Relaxed point defects in Mo6Ti10N15 (P4/mmm)

Each is one defect in a periodic cell, named by the atoms that it adds and removes. Nearby atoms may have rearranged, and its site needn't be the most stable one. Unless it was free, the lattice is the bulk crystal's, which may come from another functional.

One N vacancy (Mo12N29Ti20), relaxed in r2SCAN:
61
Lattice="-6.013 -6.013 0 0 6.013 8.4756 0 24.0522 16.9513" pbc="T T T"
Mo -4.595 -4.595 0
Mo -1.418 -1.418 0
N -1.475 1.475 2.139
N -4.531 -1.482 2.154
N -3.007 0 4.238
Ti -1.538 1.538 4.193
N 0 3.007 4.238
N 0 6.013 4.238
N -3.007 3.007 4.434
N -4.531 1.482 6.322
N -1.482 4.531 6.322
N -1.475 7.488 6.337
Ti -5.975 3.007 6.43
Ti -3.007 5.975 6.43
Ti 0 6.013 6.426
Mo -3.007 3.007 6.609
Mo -4.595 4.595 8.476
N -3.007 6.037 8.476
Mo -4.647 7.379 8.476
Mo -1.366 7.379 8.476
N -3.007 9.02 8.476
N -0.024 9.02 8.476
Mo -1.366 10.66 8.476
Ti -5.975 3.007 10.521
Ti -3.007 5.975 10.521
Ti 0 12.026 10.525
N -4.538 7.488 10.615
N -1.475 10.551 10.615
N -1.482 13.508 10.629
Mo -3.007 9.02 10.723
Ti -4.475 7.551 12.668
Ti -4.475 10.488 12.668
Ti -1.538 10.488 12.668
N -3.007 12.026 12.713
N 0 15.033 12.713
N 0 18.039 12.713
Ti -4.475 13.564 12.759
Ti -1.538 13.564 12.759
Ti -1.538 16.501 12.759
Mo -3.007 15.033 14.704
N -4.531 10.544 14.797
N -4.538 13.501 14.812
N -1.475 16.564 14.812
Ti 0 18.039 14.902
Ti -3.007 18.077 14.906
Ti -0.038 21.046 14.906
N -5.989 15.033 16.951
Mo -4.647 16.673 16.951
N -3.007 18.015 16.951
Mo -1.418 19.457 16.951
Mo -3.007 21.046 18.818
Ti -3.007 18.077 18.997
Ti -0.038 21.046 18.997
Ti 0 24.052 19
N -4.538 16.564 19.09
N -4.531 19.521 19.105
N -1.482 22.57 19.105
N -3.007 21.046 20.993
Ti -4.475 22.514 21.234
N -4.538 22.577 23.288
N -1.482 25.534 23.273
